Relaxed structures from a DFT study of GaMe3 adsorbed on bare α-Al2O3(0001)

They can include metastable forms and reference structures, such as a clean host or a free molecule. Learned potentials proposed many of the starting structures, and made any amorphous part.

A slab (Al56C3GaH9O84), relaxed in r2SCAN+rVV10 with the first 35 atoms held:
153
Lattice="12.5758 0 0 -6.2879 10.891 0 0 0 28" pbc="T T F"
Al 0.001 0 5
Al 8.085 1.556 5
Al 3.594 3.112 5
Al -0.897 4.668 5
Al 7.187 6.224 5
Al 2.696 7.78 5
Al -1.796 9.335 5
O 11.002 0.59 5.137
O 1.299 1.069 5.137
O 3.871 1.453 5.137
O 6.511 2.146 5.137
O 9.383 2.625 5.137
O -0.621 3.009 5.137
O 2.019 3.702 5.137
O 4.892 4.181 5.137
O 7.464 4.565 5.137
O -2.472 5.258 5.137
O 0.401 5.737 5.137
O 2.972 6.121 5.137
O 5.612 6.814 5.137
O -4.091 7.293 5.137
O -1.519 7.677 5.137
O 1.121 8.369 5.137
O 3.994 8.848 5.137
O 6.565 9.233 5.137
O -3.37 9.925 5.137
O -0.498 10.404 5.137
O 2.074 10.789 5.137
Al 5.391 1.038 6.002
Al 0.899 2.594 6.002
Al 8.984 4.149 6.002
Al 4.492 5.705 6.002
Al 0.001 7.261 6.002
Al -4.49 8.817 6.002
Al 3.594 10.373 6.002
Al 2.687 0.523 6.278
Al 10.783 2.076 6.285
Al 6.293 3.636 6.285
Al 1.796 5.188 6.287
Al -2.697 6.737 6.283
Al 5.392 8.297 6.286
Al 0.904 9.85 6.283
O 4.288 0.055 7.283
O 6.793 0.564 7.291
O 9.597 0.932 7.277
O -0.212 1.62 7.266
O 2.322 2.121 7.286
O 5.095 2.488 7.285
O 7.855 3.157 7.3
O 10.374 3.675 7.275
O 0.619 4.05 7.285
O 3.376 4.741 7.28
O 5.893 5.228 7.282
O 8.69 5.593 7.278
O -1.111 6.295 7.285
O 1.402 6.797 7.285
O 4.206 7.159 7.287
O 6.972 7.835 7.279
O -3.094 8.328 7.273
O -0.289 8.736 7.303
O 2.479 9.397 7.282
O 4.992 9.895 7.271
O -4.771 10.263 7.269
Al 0.002 -0.001 8.156
Al 8.114 1.54 8.197
Al 3.589 3.149 8.191
Al -0.905 4.67 8.181
Al 7.19 6.218 8.184
Al 2.701 7.784 8.186
Al -1.827 9.308 8.166
Al 5.388 1.042 8.483
Al 0.888 2.607 8.614
Al 8.981 4.147 8.596
Al 4.496 5.717 8.597
Al 0.014 7.263 8.597
Al -4.509 8.803 8.6
Al 3.609 10.369 8.591
O 1.125 0.965 9.409
O -0.637 3.235 9.436
O 6.559 9.445 9.443
O -3.165 9.811 9.439
O 8.391 0.105 9.477
O 11.184 0.484 9.464
O 3.918 1.611 9.523
O 6.606 1.988 9.542
O 9.182 2.523 9.487
O 2.227 3.55 9.5
O 4.7 4.096 9.473
O 7.468 4.769 9.486
O -2.304 5.154 9.479
O 0.225 5.648 9.479
O 2.984 6.323 9.493
O 5.797 6.709 9.489
O 8.307 7.187 9.47
O -1.498 7.915 9.48
O 1.299 8.27 9.497
O 3.818 8.753 9.485
O -0.689 10.426 9.598
Al 2.641 0.495 10.345
Al 10.835 2.083 10.491
Al 6.274 3.661 10.512
Al 1.789 5.154 10.511
Al -2.697 6.74 10.481
Al 5.42 8.316 10.483
Al 0.951 9.852 10.54
Al 0.01 0.037 10.73
Al 8.137 1.554 10.809
Al 3.558 3.102 10.817
Al -0.864 4.646 10.764
Al 7.198 6.248 10.772
Al 2.716 7.767 10.767
Al -1.805 9.317 10.781
Al 5.466 1.041 11.076
O -4.733 10.447 11.489
O 4.106 0.025 11.633
O 6.991 0.447 11.61
O 9.653 1.137 11.644
O -0.333 1.56 11.559
O 5.11 2.662 11.562
O 7.698 3.094 11.619
O -2.009 3.563 11.627
O 0.645 4.195 11.581
O 6.073 5.135 11.642
O 8.713 5.818 11.637
O -1.289 6.191 11.614
O 1.59 6.666 11.639
O 4.239 7.369 11.632
O 6.82 7.776 11.642
O -2.936 8.241 11.624
O -0.276 8.909 11.635
O 5.209 9.799 11.631
O 2.445 1.931 11.733
O 3.201 4.629 11.664
O 2.338 9.294 11.651
Al 8.996 4.16 11.776
Al 4.494 5.709 11.791
Al 0.015 7.249 11.784
Al 3.632 10.371 11.806
Al -4.487 8.843 12.006
Al 0.834 2.619 12.325
Ga 3.212 0.781 13.232
H -3.507 9.165 13.785
H -5.099 10.089 13.905
H 4.25 2.923 14.121
C -4.018 10.104 14.087
H 5.41 1.604 14.217
C 0.85 2.615 14.287
C 4.362 1.869 14.369
H -0.122 3.003 14.615
H 1.61 3.284 14.703
H 0.963 1.649 14.79
H -3.897 10.081 15.173
H 4.102 1.713 15.418

A slab (Al56C3GaH9O84), relaxed in r2SCAN+rVV10 with the first 35 atoms held:
153
Lattice="12.5758 0 0 -6.2879 10.891 0 0 0 28" pbc="T T F"
Al 0.001 0 5
Al 8.085 1.556 5
Al 3.594 3.112 5
Al -0.897 4.668 5
Al 7.187 6.224 5
Al 2.696 7.78 5
Al -1.796 9.335 5
O 11.002 0.59 5.137
O 1.299 1.069 5.137
O 3.871 1.453 5.137
O 6.511 2.146 5.137
O 9.383 2.625 5.137
O -0.621 3.009 5.137
O 2.019 3.702 5.137
O 4.892 4.181 5.137
O 7.464 4.565 5.137
O -2.472 5.258 5.137
O 0.401 5.737 5.137
O 2.972 6.121 5.137
O 5.612 6.814 5.137
O -4.091 7.293 5.137
O -1.519 7.677 5.137
O 1.121 8.369 5.137
O 3.994 8.848 5.137
O 6.565 9.233 5.137
O -3.37 9.925 5.137
O -0.498 10.404 5.137
O 2.074 10.789 5.137
Al 5.391 1.038 6.002
Al 0.899 2.594 6.002
Al 8.984 4.149 6.002
Al 4.492 5.705 6.002
Al 0.001 7.261 6.002
Al -4.49 8.817 6.002
Al 3.594 10.373 6.002
Al 2.695 0.52 6.28
Al 10.781 2.075 6.287
Al 6.29 3.632 6.283
Al 1.795 5.187 6.282
Al -2.694 6.741 6.283
Al 5.39 8.298 6.284
Al 0.9 9.855 6.285
O 4.276 0.062 7.282
O 6.794 0.561 7.283
O 9.594 0.935 7.288
O -0.214 1.617 7.286
O 2.298 2.114 7.269
O 5.103 2.486 7.275
O 7.869 3.175 7.284
O 10.379 3.674 7.278
O 0.61 4.048 7.28
O 3.38 4.735 7.272
O 5.895 5.231 7.281
O 8.693 5.603 7.284
O -1.114 6.283 7.284
O 1.401 6.786 7.28
O 4.206 7.161 7.282
O 6.973 7.843 7.283
O -3.087 8.338 7.279
O -0.285 8.71 7.277
O 2.482 9.398 7.287
O 4.998 9.896 7.287
O -4.778 10.267 7.28
Al 3.588 3.113 8.136
Al 0.007 0.002 8.179
Al 8.083 1.56 8.182
Al -0.902 4.663 8.178
Al 7.184 6.225 8.179
Al 2.696 7.777 8.179
Al -1.789 9.333 8.167
Al 5.391 1.035 8.595
Al 0.892 2.599 8.608
Al 8.983 4.151 8.582
Al 4.492 5.71 8.592
Al 0.003 7.257 8.58
Al -4.491 8.811 8.572
Al 3.597 10.377 8.585
O 4.724 4.072 9.447
O 8.374 0.106 9.49
O 11.184 0.48 9.483
O 1.135 0.978 9.48
O 3.858 1.668 9.464
O 6.684 2.034 9.479
O 9.197 2.54 9.492
O -0.628 3.229 9.458
O 2.206 3.589 9.45
O 7.475 4.771 9.488
O -2.307 5.143 9.487
O 0.217 5.644 9.482
O 2.977 6.339 9.465
O 5.79 6.705 9.478
O 8.301 7.204 9.484
O -1.504 7.879 9.479
O 1.289 8.255 9.487
O 3.814 8.763 9.492
O 6.596 9.443 9.496
O -3.202 9.805 9.468
O -0.679 10.298 9.461
Al 2.706 0.516 10.432
Al 10.801 2.084 10.484
Al 6.283 3.627 10.473
Al 1.79 5.17 10.466
Al -2.692 6.738 10.481
Al 5.393 8.302 10.485
Al 0.894 9.86 10.481
Al 3.601 3.138 10.669
Al -1.788 9.339 10.74
Al 0.016 0.035 10.767
Al 8.078 1.557 10.767
Al -0.877 4.649 10.765
Al 7.177 6.225 10.763
Al 2.697 7.77 10.761
O 3.211 4.651 11.544
O 6.947 0.457 11.638
O 9.608 1.144 11.625
O -0.369 1.556 11.608
O 5.079 2.684 11.626
O 7.672 3.082 11.633
O -2.012 3.561 11.64
O 0.639 4.218 11.613
O 6.051 5.114 11.625
O 8.701 5.811 11.625
O -1.293 6.185 11.622
O 1.578 6.662 11.631
O 4.216 7.361 11.639
O 6.788 7.754 11.628
O -2.913 8.239 11.616
O -0.281 8.926 11.629
O 2.296 9.304 11.624
O 5.185 9.797 11.627
O -4.743 10.512 11.634
O -2.194 10.883 11.557
O 2.507 2.098 11.722
Al 8.982 4.149 11.714
Al 0.002 7.262 11.727
Al -4.492 8.835 11.685
Al 3.6 10.373 11.73
Al 5.379 1.032 11.923
Al 4.486 5.708 11.874
Al 0.858 2.608 12.169
Ga 3.124 2.451 13.595
H 4.741 4.391 13.85
H 3.038 5.002 14.025
H 5.264 0.898 14.059
H -2.517 10.826 14.064
C 1.021 2.298 14.24
H 0.121 2.938 14.209
C 4.178 0.916 14.295
H 0.678 1.265 14.336
C 3.741 4.205 14.27
H 1.442 2.597 15.204
H 4.211 1.052 15.381
H 3.871 4.18 15.356

A slab (Al56C3GaH9O84), relaxed in r2SCAN+rVV10 with the first 35 atoms held:
153
Lattice="12.5758 0 0 -6.2879 10.891 0 0 0 28" pbc="T T F"
Al 0.001 0 5
Al 8.085 1.556 5
Al 3.594 3.112 5
Al -0.897 4.668 5
Al 7.187 6.224 5
Al 2.696 7.78 5
Al -1.796 9.335 5
O 11.002 0.59 5.137
O 1.299 1.069 5.137
O 3.871 1.453 5.137
O 6.511 2.146 5.137
O 9.383 2.625 5.137
O -0.621 3.009 5.137
O 2.019 3.702 5.137
O 4.892 4.181 5.137
O 7.464 4.565 5.137
O -2.472 5.258 5.137
O 0.401 5.737 5.137
O 2.972 6.121 5.137
O 5.612 6.814 5.137
O -4.091 7.293 5.137
O -1.519 7.677 5.137
O 1.121 8.369 5.137
O 3.994 8.848 5.137
O 6.565 9.233 5.137
O -3.37 9.925 5.137
O -0.498 10.404 5.137
O 2.074 10.789 5.137
Al 5.391 1.038 6.002
Al 0.899 2.594 6.002
Al 8.984 4.149 6.002
Al 4.492 5.705 6.002
Al 0.001 7.261 6.002
Al -4.49 8.817 6.002
Al 3.594 10.373 6.002
Al 2.698 0.518 6.28
Al 10.78 2.078 6.282
Al 6.29 3.633 6.283
Al 1.795 5.187 6.286
Al -2.696 6.743 6.288
Al 5.393 8.293 6.283
Al 0.896 9.853 6.284
O 4.283 0.064 7.277
O 6.799 0.56 7.287
O 9.593 0.931 7.287
O -0.214 1.615 7.282
O 2.299 2.114 7.283
O 5.107 2.494 7.276
O 7.87 3.172 7.28
O 10.385 3.668 7.282
O 0.607 4.042 7.284
O 3.381 4.737 7.275
O 5.894 5.233 7.28
O 8.697 5.594 7.275
O -1.116 6.283 7.285
O 1.398 6.782 7.284
O 4.199 7.165 7.288
O 6.968 7.842 7.279
O -3.089 8.343 7.285
O -0.289 8.715 7.282
O 2.48 9.397 7.287
O 4.99 9.896 7.277
O -4.773 10.268 7.266
Al -6.273 10.881 8.123
Al 8.086 1.564 8.181
Al 3.596 3.121 8.163
Al -0.903 4.662 8.181
Al 7.191 6.223 8.181
Al 2.684 7.777 8.184
Al -1.798 9.341 8.181
Al 5.398 1.04 8.575
Al 0.906 2.596 8.608
Al 8.979 4.157 8.584
Al 4.495 5.714 8.585
Al -0.015 7.256 8.587
Al -4.484 8.8 8.619
Al 3.592 10.37 8.565
O 2.209 3.606 9.449
O 8.297 7.165 9.444
O 8.39 0.091 9.505
O 11.174 0.489 9.479
O 1.119 0.938 9.47
O 3.894 1.667 9.455
O 6.69 2.03 9.478
O 9.197 2.533 9.478
O -0.613 3.196 9.487
O 4.711 4.096 9.476
O 7.474 4.765 9.481
O -2.302 5.131 9.492
O 0.209 5.632 9.48
O 2.983 6.333 9.487
O 5.779 6.705 9.482
O -1.522 7.89 9.474
O 1.282 8.25 9.478
O 3.808 8.783 9.512
O 6.571 9.448 9.453
O -3.215 9.845 9.475
O -0.696 10.321 9.487
Al 2.712 0.547 10.433
Al 10.775 2.084 10.461
Al 6.293 3.644 10.479
Al 1.785 5.17 10.478
Al -2.722 6.766 10.491
Al 5.428 8.288 10.505
Al 0.863 9.84 10.484
Al 6.303 10.851 10.637
Al 3.59 3.121 10.731
Al 8.078 1.559 10.768
Al -0.892 4.659 10.767
Al 7.197 6.26 10.77
Al 2.684 7.766 10.768
Al -1.865 9.326 10.774
O 2.453 2.002 11.532
O 6.951 0.447 11.622
O 9.623 1.141 11.611
O 5.106 2.695 11.609
O 7.689 3.081 11.628
O -2.004 3.536 11.638
O 0.623 4.227 11.623
O 3.191 4.631 11.632
O 6.071 5.125 11.621
O 8.705 5.805 11.635
O -1.308 6.187 11.626
O 1.554 6.661 11.624
O 4.212 7.371 11.636
O 6.818 7.788 11.597
O -2.996 8.242 11.576
O -0.32 8.922 11.624
O 2.255 9.283 11.629
O 5.164 9.821 11.599
Al 3.554 10.354 11.57
O -2.243 10.871 11.626
Al 5.37 1.031 11.73
O -0.32 1.475 11.678
Al 8.993 4.149 11.742
Al 4.494 5.708 11.75
Al -0.019 7.266 11.766
O -4.899 10.455 11.848
Al 0.967 2.631 12.096
Al -4.482 8.717 12.36
Ga 0.32 0.39 13.24
H 1.778 3.057 13.953
C 1.213 2.122 14.139
C -4.365 8.707 14.327
H 5.176 9.515 14.328
H 10.8 0.262 14.574
H 1.99 1.512 14.611
H -3.614 7.952 14.588
C 5.421 10.546 14.575
H 7.294 8.429 14.849
H -4.005 9.64 14.779
H 0.463 2.377 14.89
H 5.868 10.589 15.568

A slab (Al56C3GaH9O84), relaxed in r2SCAN+rVV10 with the first 35 atoms held:
153
Lattice="12.5758 0 0 -6.2879 10.891 0 0 0 28" pbc="T T F"
Al 0.001 0 5
Al 8.085 1.556 5
Al 3.594 3.112 5
Al -0.897 4.668 5
Al 7.187 6.224 5
Al 2.696 7.78 5
Al -1.796 9.335 5
O 11.002 0.59 5.137
O 1.299 1.069 5.137
O 3.871 1.453 5.137
O 6.511 2.146 5.137
O 9.383 2.625 5.137
O -0.621 3.009 5.137
O 2.019 3.702 5.137
O 4.892 4.181 5.137
O 7.464 4.565 5.137
O -2.472 5.258 5.137
O 0.401 5.737 5.137
O 2.972 6.121 5.137
O 5.612 6.814 5.137
O -4.091 7.293 5.137
O -1.519 7.677 5.137
O 1.121 8.369 5.137
O 3.994 8.848 5.137
O 6.565 9.233 5.137
O -3.37 9.925 5.137
O -0.498 10.404 5.137
O 2.074 10.789 5.137
Al 5.391 1.038 6.002
Al 0.899 2.594 6.002
Al 8.984 4.149 6.002
Al 4.492 5.705 6.002
Al 0.001 7.261 6.002
Al -4.49 8.817 6.002
Al 3.594 10.373 6.002
Al 2.703 0.528 6.277
Al 10.777 2.081 6.283
Al 6.288 3.627 6.288
Al 1.796 5.186 6.287
Al -2.692 6.736 6.283
Al 5.383 8.295 6.282
Al 0.903 9.854 6.286
O 4.269 0.048 7.292
O 6.793 0.554 7.282
O 9.604 0.929 7.28
O -0.221 1.629 7.268
O 2.297 2.115 7.275
O 5.1 2.483 7.279
O 7.876 3.183 7.276
O 10.377 3.687 7.271
O 0.614 4.051 7.284
O 3.374 4.73 7.282
O 5.887 5.222 7.278
O 8.685 5.626 7.3
O -1.115 6.291 7.278
O 1.406 6.785 7.283
O 4.206 7.154 7.283
O 6.974 7.836 7.291
O -3.086 8.346 7.282
O -0.275 8.711 7.278
O 2.494 9.391 7.283
O 5.018 9.884 7.297
O -4.79 10.262 7.281
Al -0.01 0.04 8.158
Al 8.095 1.562 8.176
Al 3.591 3.116 8.177
Al -0.906 4.675 8.179
Al 7.154 6.2 8.195
Al 2.7 7.771 8.186
Al -1.759 9.321 8.181
Al -4.489 8.809 8.479
Al 5.413 1.04 8.615
Al 0.883 2.628 8.612
Al 8.986 4.156 8.598
Al 4.48 5.69 8.599
Al 0.014 7.253 8.597
Al 3.595 10.36 8.595
O 1.105 0.959 9.422
O 3.855 1.657 9.442
O 6.714 2.047 9.438
O -0.644 3.23 9.438
O 8.381 0.097 9.468
O 11.206 0.453 9.465
O 9.212 2.534 9.477
O 2.211 3.551 9.498
O 4.699 4.072 9.475
O 7.475 4.793 9.487
O -2.303 5.164 9.484
O 0.22 5.639 9.472
O 2.977 6.312 9.491
O 5.783 6.685 9.476
O -1.496 7.892 9.475
O 1.3 8.26 9.488
O 3.827 8.74 9.491
O -3.243 9.8 9.496
O -0.718 10.299 9.491
O 8.309 7.302 9.559
O 6.688 9.391 9.593
Al 2.679 0.556 10.246
Al 10.808 2.09 10.488
Al 6.259 3.581 10.486
Al 1.787 5.14 10.501
Al -2.658 6.741 10.522
Al 5.368 8.261 10.538
Al 0.899 9.875 10.499
Al 8.077 1.549 10.749
Al -0.014 0.05 10.776
Al 3.584 3.063 10.794
Al -0.875 4.65 10.758
Al 7.156 6.179 10.813
Al 2.684 7.765 10.766
Al -1.761 9.354 10.797
Al -4.521 8.738 11.078
O 6.947 0.452 11.573
O 9.616 1.139 11.608
O -0.349 1.568 11.582
O 5.109 2.618 11.563
O 7.684 3.072 11.623
O -2.01 3.562 11.633
O 0.632 4.21 11.573
O 6.037 5.073 11.644
O 8.711 5.794 11.624
O -1.28 6.186 11.637
O 1.579 6.652 11.637
O 4.195 7.331 11.648
O 6.773 7.728 11.615
O -2.934 8.27 11.585
O 2.306 9.297 11.632
O 5.175 9.797 11.63
O -4.704 10.444 11.579
O 4.11 0.041 11.675
O 2.407 1.919 11.729
O 3.185 4.585 11.656
O -0.266 8.915 11.657
Al 8.987 4.136 11.781
Al 4.467 5.67 11.814
Al 0.014 7.253 11.807
Al 3.593 10.376 11.798
Al 5.514 1.093 12.308
Al 0.799 2.664 12.334
Ga 2.698 0.38 12.908
C 5.449 1.165 14.264
C 0.809 2.676 14.292
H 6.383 1.664 14.55
H 0.099 3.458 14.587
H 4.65 1.777 14.693
H 1.77 2.955 14.737
C -3.831 10.663 14.71
H 5.44 0.2 14.777
H 0.472 1.76 14.78
H -4.858 10.313 14.808
H -3.147 9.83 14.867
H 2.654 0.553 15.438

The free adsorbate (C3GaH9), relaxed in r2SCAN+rVV10:
13
C3GaH9
Ga 0 -0.001 0
C 0.76 1.801 -0.128
H 1.427 1.876 -0.99
H 1.371 2.007 0.756
H 0.003 2.581 -0.205
C -1.941 -0.237 0.136
H -2.326 0.305 1.004
H -2.241 -1.281 0.221
H -2.433 0.193 -0.74
C 1.181 -1.565 -0.008
H 0.982 -2.173 -0.895
H 2.239 -1.303 -0.006
H 0.978 -2.203 0.855
